Relaxed structures from a DFT study of these cases:
- the reaction RuO2(OH)(μ-O)* + H2 → RuHO2(μ-O)* + H2O on methylated amorphous SiO2 (a model of SiOCH), with 2.8 Si-CH3 and 1.4 OH per nm², carrying the product of C-H* + RuO4 → C-(RuO4·H)*
- the reaction RuO2(OH)(μ-O)* + H2 → (RuO2(OH)(μ-O)·H2)* (with its H-H bond parted) on methylated amorphous SiO2 (a model of SiOCH), with 2.8 Si-CH3 and 1.4 OH per nm², carrying the product of C-H* + RuO4 → C-(RuO4·H)*
- the reaction RuO2(OH)(μ-O)* + H2 → RuHO(OH)2(μ-O)* on methylated amorphous SiO2 (a model of SiOCH), with 2.8 Si-CH3 and 1.4 OH per nm², carrying the product of C-H* + RuO4 → C-(RuO4·H)*
- H2 adsorbed on methylated amorphous SiO2 (a model of SiOCH), with 2.8 Si-CH3 and 1.4 OH per nm², carrying the product of C-H* + RuO4 → C-(RuO4·H)*

They can include metastable forms and reference structures, such as a clean host or a free molecule. Learned potentials proposed many of the starting structures, and made any amorphous part.

A slab (C4H22O60RuSi29), relaxed in r2SCAN+rVV10 with the first 34 atoms held:
116
Lattice="12.0481 0 0 -0.1842 12.0409 0 0 0 30" pbc="T T F"
H 6.495 8.504 6
H 1.397 2.37 6.221
H 5.891 4.253 6.189
H 11.44 11.547 6.236
O 0.269 11.59 6.618
O 0.771 2.226 6.933
O 8.161 3.645 7.092
H 10.634 4.226 7.212
Si 6.606 3.958 7.436
Si 6.571 8.685 7.449
Si 0.771 0.764 7.654
O 7.192 10.182 7.744
H 2.94 4.14 7.884
Si 9.444 3.98 8.027
O 5.941 2.668 8.148
O 7.549 7.546 8.092
O 5.076 8.57 8.086
O 2.237 0.405 8.21
O 6.488 5.182 8.481
O 9.145 0.083 8.704
O 11.695 0.874 8.784
O 9.067 5.368 8.81
O 3.884 10.753 8.875
O 9.703 2.679 8.951
Si 7.654 6.183 8.968
Si 7.948 10.878 9
Si 3.326 0.06 9.346
Si 10.2 1.178 9.301
Si 4.285 9.267 9.312
O 8.806 9.659 9.647
O 2.968 8.441 9.835
O 6.863 11.426 10.101
O 5.329 9.28 10.562
O 2.308 11.819 10.685
Si 3.016 4.3 9.327
O 3.025 5.895 9.46
O 4.474 1.162 9.66
Si 5.365 2.514 9.669
O 4.379 3.741 9.991
O 1.793 3.61 10.139
O 7.311 6.464 10.517
Si 2.851 7.021 10.573
O 6.534 2.629 10.807
O 10.324 1.089 10.904
Si 9.201 9.489 11.215
O 1.4 6.785 11.265
O 11.726 3.263 11.538
O 10.675 10.044 11.495
O 4.13 7.031 11.585
Si 1.298 3.314 11.655
O 9.021 7.974 11.722
Si 7.088 11.471 11.715
Si 10.461 2.34 11.923
O 9.034 3.162 11.86
Si 4.968 8.4 11.918
Si 7.574 2.416 12.035
Si 7.678 7.094 11.951
Si 2.009 0.297 12.134
O 7.929 0.851 12.063
O 8.169 10.353 12.097
O 1.974 1.931 12.189
O 0.318 11.838 12.349
O 6.407 7.959 12.517
O 1.685 4.579 12.63
Si 1.152 6.123 12.731
O 5.857 11.268 12.741
Si 11.419 10.627 12.805
O 3.977 9.246 12.868
O 8.016 5.968 13.035
O 11.683 6.133 13.327
O 0.237 9.364 13.327
O 2.74 11.614 13.258
O 10.742 1.838 13.418
O 7.072 2.773 13.535
O 1.926 7.186 13.704
H 9.194 3.863 13.759
O 10.391 11.274 13.895
Si 3.356 10.28 13.957
Si 1.132 8.478 14.346
Si 5.957 11.256 14.409
Si 10.294 0.733 14.516
O 9.174 4.275 14.633
Si 8.481 5.757 14.58
H 7.062 9.133 14.71
H 8.274 10.407 14.726
O 8.745 1.02 14.843
O 6.195 0.742 14.915
Si 7.349 1.878 14.912
Si 11.286 6.485 14.895
O 2.267 9.49 14.877
H 3.286 5.103 14.955
O 9.703 6.781 14.991
O 4.529 10.709 14.951
C 7.271 10.148 15.052
O 1.607 2.114 15.294
O 3.61 4.266 15.335
H 6.211 5.429 15.423
O 0.078 7.807 15.384
O 1.23 4.961 15.643
H 11.362 4.119 15.69
C 7.068 6.039 15.713
H 6.77 7.089 15.656
H 0.026 1.074 15.804
O 11.121 0.944 15.885
C 11.884 5.044 15.956
H 7.24 10.156 16.144
Ru 2.164 3.437 16.188
C 7.18 2.787 16.493
H 6.254 3.362 16.518
H 8.021 3.44 16.707
H 7.314 5.821 16.752
H 11.749 5.234 17.028
H 0.816 10.575 17.019
H 0.134 10.871 17.028
H 7.12 2.031 17.28
O 2.347 3.512 17.848

A slab (C4H20O60RuSi29), relaxed in r2SCAN+rVV10 with the first 34 atoms held:
114
Lattice="12.0481 0 0 -0.1842 12.0409 0 0 0 30" pbc="T T F"
H 6.495 8.504 6
H 1.397 2.37 6.221
H 5.891 4.253 6.189
H 11.44 11.547 6.236
O 0.269 11.59 6.618
O 0.771 2.226 6.933
O 8.161 3.645 7.092
H 10.634 4.226 7.212
Si 6.606 3.958 7.436
Si 6.571 8.685 7.449
Si 0.771 0.764 7.654
O 7.192 10.182 7.744
H 2.94 4.14 7.884
Si 9.444 3.98 8.027
O 5.941 2.668 8.148
O 7.549 7.546 8.092
O 5.076 8.57 8.086
O 2.237 0.405 8.21
O 6.488 5.182 8.481
O 9.145 0.083 8.704
O 11.695 0.874 8.784
O 9.067 5.368 8.81
O 3.884 10.753 8.875
O 9.703 2.679 8.951
Si 7.654 6.183 8.968
Si 7.948 10.878 9
Si 3.326 0.06 9.346
Si 10.2 1.178 9.301
Si 4.285 9.267 9.312
O 8.806 9.659 9.647
O 2.968 8.441 9.835
O 6.863 11.426 10.101
O 5.329 9.28 10.562
O 2.308 11.819 10.685
Si 3.016 4.299 9.329
O 3.006 5.893 9.469
O 4.47 1.166 9.66
Si 5.364 2.515 9.668
O 4.386 3.75 9.988
O 1.805 3.59 10.142
O 7.317 6.458 10.52
Si 2.845 7.024 10.581
O 6.531 2.62 10.806
O 10.327 1.094 10.903
Si 9.193 9.486 11.217
O 1.4 6.795 11.287
O 11.728 3.28 11.521
O 10.664 10.051 11.501
O 4.132 7.031 11.582
Si 1.301 3.318 11.659
O 9.019 7.973 11.725
Si 7.088 11.477 11.715
O 9.029 3.176 11.83
Si 10.456 2.367 11.895
Si 4.97 8.398 11.918
Si 7.577 2.423 12.032
Si 7.682 7.083 11.959
Si 2.006 0.296 12.132
O 7.935 0.855 12.072
O 8.169 10.358 12.1
O 1.96 1.929 12.209
O 0.312 11.84 12.344
O 6.41 7.954 12.516
O 1.698 4.576 12.63
Si 1.157 6.116 12.749
O 5.854 11.269 12.733
Si 11.424 10.624 12.802
O 3.978 9.245 12.869
O 8.025 5.96 13.044
O 0.241 9.367 13.323
O 2.733 11.613 13.259
O 10.732 1.865 13.392
O 11.698 6.093 13.363
O 7.075 2.784 13.528
O 1.92 7.179 13.73
H 9.305 3.876 13.832
O 10.411 11.284 13.92
Si 3.356 10.279 13.957
Si 1.128 8.478 14.354
Si 5.964 11.254 14.401
Si 10.293 0.757 14.469
Si 8.494 5.767 14.597
O 9.151 4.272 14.698
H 7.097 9.134 14.668
H 8.284 10.427 14.744
O 6.234 0.737 14.899
O 8.782 1.091 14.882
Si 7.349 1.91 14.918
Si 11.308 6.458 14.937
O 2.258 9.502 14.877
O 4.533 10.718 14.944
O 9.724 6.783 14.974
C 7.278 10.144 15.04
O 0.062 7.834 15.387
H 6.216 5.502 15.451
C 7.09 6.091 15.729
H 6.818 7.147 15.665
O 11.267 0.988 15.776
O 11.817 3.837 15.987
H 11.762 0.24 16.124
H 1.057 5.414 16.117
H 7.221 10.125 16.131
C -0.028 5.227 16.155
H 6.104 3.329 16.446
C 7.072 2.826 16.475
H 7.853 3.539 16.712
H 7.339 5.879 16.769
H 11.691 5.525 17.164
H 7.036 2.083 17.274
Ru 11.491 2.659 17.404
O 9.775 2.184 17.939
O 0.652 1.672 17.979
O 11.299 4.036 18.498
H 9.588 2.814 18.665

A slab (C4H20O60RuSi29, net moment 2 μB), relaxed in r2SCAN+rVV10 with the first 34 atoms held:
114
Lattice="12.0481 0 0 -0.1842 12.0409 0 0 0 30" pbc="T T F"
H 6.495 8.504 6
H 1.397 2.37 6.221
H 5.891 4.253 6.189
H 11.44 11.547 6.236
O 0.269 11.59 6.618
O 0.771 2.226 6.933
O 8.161 3.645 7.092
H 10.634 4.226 7.212
Si 6.606 3.958 7.436
Si 6.571 8.685 7.449
Si 0.771 0.764 7.654
O 7.192 10.182 7.744
H 2.94 4.14 7.884
Si 9.444 3.98 8.027
O 5.941 2.668 8.148
O 7.549 7.546 8.092
O 5.076 8.57 8.086
O 2.237 0.405 8.21
O 6.488 5.182 8.481
O 9.145 0.083 8.704
O 11.695 0.874 8.784
O 9.067 5.368 8.81
O 3.884 10.753 8.875
O 9.703 2.679 8.951
Si 7.654 6.183 8.968
Si 7.948 10.878 9
Si 3.326 0.06 9.346
Si 10.2 1.178 9.301
Si 4.285 9.267 9.312
O 8.806 9.659 9.647
O 2.968 8.441 9.835
O 6.863 11.426 10.101
O 5.329 9.28 10.562
O 2.308 11.819 10.685
Si 3.016 4.297 9.33
O 3.003 5.892 9.472
O 4.47 1.165 9.661
Si 5.366 2.515 9.669
O 4.386 3.749 9.988
O 1.806 3.587 10.144
O 7.312 6.462 10.518
Si 2.845 7.024 10.582
O 6.535 2.62 10.808
O 10.328 1.091 10.902
Si 9.196 9.485 11.215
O 1.401 6.794 11.293
O 11.728 3.274 11.528
O 10.669 10.044 11.497
O 4.132 7.032 11.583
Si 1.301 3.314 11.661
O 9.02 7.972 11.722
Si 7.09 11.474 11.715
O 9.033 3.167 11.848
Si 10.461 2.355 11.905
Si 4.968 8.4 11.919
Si 7.577 2.418 12.037
Si 7.677 7.089 11.955
Si 2.009 0.293 12.133
O 7.938 0.851 12.07
O 8.172 10.356 12.099
O 1.961 1.926 12.212
O 0.319 11.83 12.347
O 6.408 7.961 12.516
O 1.701 4.572 12.633
O 5.858 11.269 12.738
Si 1.162 6.112 12.754
Si 11.428 10.614 12.8
O 3.974 9.246 12.868
O 8.013 5.966 13.041
O 0.244 9.354 13.318
O 2.738 11.616 13.262
O 10.749 1.84 13.396
O 11.704 6.085 13.372
O 7.067 2.771 13.532
O 1.924 7.173 13.738
H 9.285 3.889 13.81
O 10.418 11.272 13.916
Si 3.359 10.28 13.959
Si 1.132 8.475 14.356
Si 5.969 11.251 14.406
Si 10.301 0.741 14.482
Si 8.482 5.77 14.591
O 9.117 4.269 14.68
H 7.104 9.13 14.662
H 8.288 10.424 14.753
O 6.24 0.731 14.913
O 8.788 1.082 14.878
Si 7.359 1.902 14.922
Si 11.302 6.464 14.938
O 2.259 9.503 14.878
O 4.537 10.713 14.946
O 9.717 6.783 14.968
C 7.281 10.137 15.042
H 6.206 5.512 15.448
O 0.066 7.83 15.391
C 7.083 6.095 15.731
H 6.815 7.152 15.681
O 11.221 0.949 15.824
H 12.005 0.408 15.967
O 11.615 3.858 15.994
H 1.014 5.323 16.149
H 7.221 10.111 16.133
C 11.967 5.218 16.177
C 7.119 2.812 16.491
H 6.169 3.347 16.484
H 7.928 3.495 16.723
H 7.334 5.868 16.767
H 11.661 5.566 17.174
H 7.069 2.058 17.28
Ru 11.569 2.642 17.426
O 0.9 1.679 17.643
O 9.894 1.979 17.995
O 11.587 3.902 18.627
H 9.641 2.453 18.799

A slab (C4H22O60RuSi29), relaxed in r2SCAN+rVV10 with the first 34 atoms held:
116
Lattice="12.0481 0 0 -0.1842 12.0409 0 0 0 30" pbc="T T F"
H 6.495 8.504 6
H 1.397 2.37 6.221
H 5.891 4.253 6.189
H 11.44 11.547 6.236
O 0.269 11.59 6.618
O 0.771 2.226 6.933
O 8.161 3.645 7.092
H 10.634 4.226 7.212
Si 6.606 3.958 7.436
Si 6.571 8.685 7.449
Si 0.771 0.764 7.654
O 7.192 10.182 7.744
H 2.94 4.14 7.884
Si 9.444 3.98 8.027
O 5.941 2.668 8.148
O 7.549 7.546 8.092
O 5.076 8.57 8.086
O 2.237 0.405 8.21
O 6.488 5.182 8.481
O 9.145 0.083 8.704
O 11.695 0.874 8.784
O 9.067 5.368 8.81
O 3.884 10.753 8.875
O 9.703 2.679 8.951
Si 7.654 6.183 8.968
Si 7.948 10.878 9
Si 3.326 0.06 9.346
Si 10.2 1.178 9.301
Si 4.285 9.267 9.312
O 8.806 9.659 9.647
O 2.968 8.441 9.835
O 6.863 11.426 10.101
O 5.329 9.28 10.562
O 2.308 11.819 10.685
Si 3.008 4.309 9.324
O 3.031 5.905 9.453
O 4.472 1.161 9.657
Si 5.355 2.516 9.664
O 4.364 3.739 9.989
O 1.774 3.646 10.141
O 7.321 6.466 10.517
Si 2.863 7.023 10.575
O 6.515 2.631 10.802
O 10.339 1.109 10.906
Si 9.194 9.489 11.216
O 1.422 6.785 11.287
O 10.669 10.055 11.479
O 11.724 3.291 11.558
O 4.144 7.03 11.582
Si 1.295 3.332 11.657
O 9.026 7.978 11.738
Si 7.092 11.488 11.713
O 9.015 3.179 11.771
Si 10.435 2.389 11.906
Si 4.99 8.392 11.921
Si 7.577 2.446 12.014
Si 7.701 7.064 11.962
Si 2.011 0.309 12.129
O 7.925 0.871 12.065
O 8.173 10.368 12.099
O 1.99 1.944 12.157
O 0.316 11.86 12.348
O 6.426 7.935 12.523
O 1.699 4.575 12.656
Si 1.173 6.121 12.749
O 5.858 11.281 12.737
Si 11.433 10.631 12.776
O 4.006 9.235 12.887
O 8.061 5.909 13.01
O 2.762 11.613 13.227
O 11.704 6.124 13.344
O 0.261 9.374 13.281
O 10.718 1.851 13.402
O 7.05 2.799 13.509
O 1.92 7.186 13.741
Si 3.363 10.287 13.946
O 10.392 11.258 13.888
Si 1.132 8.502 14.334
Si 10.238 0.721 14.423
Si 5.944 11.287 14.401
Si 8.523 5.663 14.555
O 9.155 4.167 14.668
H 8.254 10.391 14.701
O 8.707 0.992 14.813
H 7.007 9.156 14.767
O 6.167 0.781 14.894
Si 7.336 1.909 14.871
Si 11.312 6.509 14.904
O 2.26 9.518 14.868
O 1.717 1.655 14.994
H 2.576 2.114 14.956
O 9.714 6.724 14.964
O 4.521 10.738 14.952
H 10.02 3.995 15.096
C 7.252 10.178 15.063
H 6.212 5.374 15.314
O 0.038 7.887 15.365
H 6.764 7.032 15.51
C 7.06 5.986 15.622
O 11.128 0.988 15.794
O 11.586 3.882 15.827
C -0.054 5.235 16.091
H 1.039 5.306 16.054
H 7.244 10.226 16.154
Ru 0.649 2.444 16.262
C 7.18 2.766 16.489
H 6.263 3.354 16.534
H 10.998 0.426 16.564
H 8.019 3.409 16.736
H 7.257 5.805 16.679
O 2.132 3.636 16.821
H 2.937 3.116 16.929
H 11.71 5.504 17.116
H 7.1 1.981 17.245
O 0.605 1.721 17.954
H 1.273 2.2 18.476
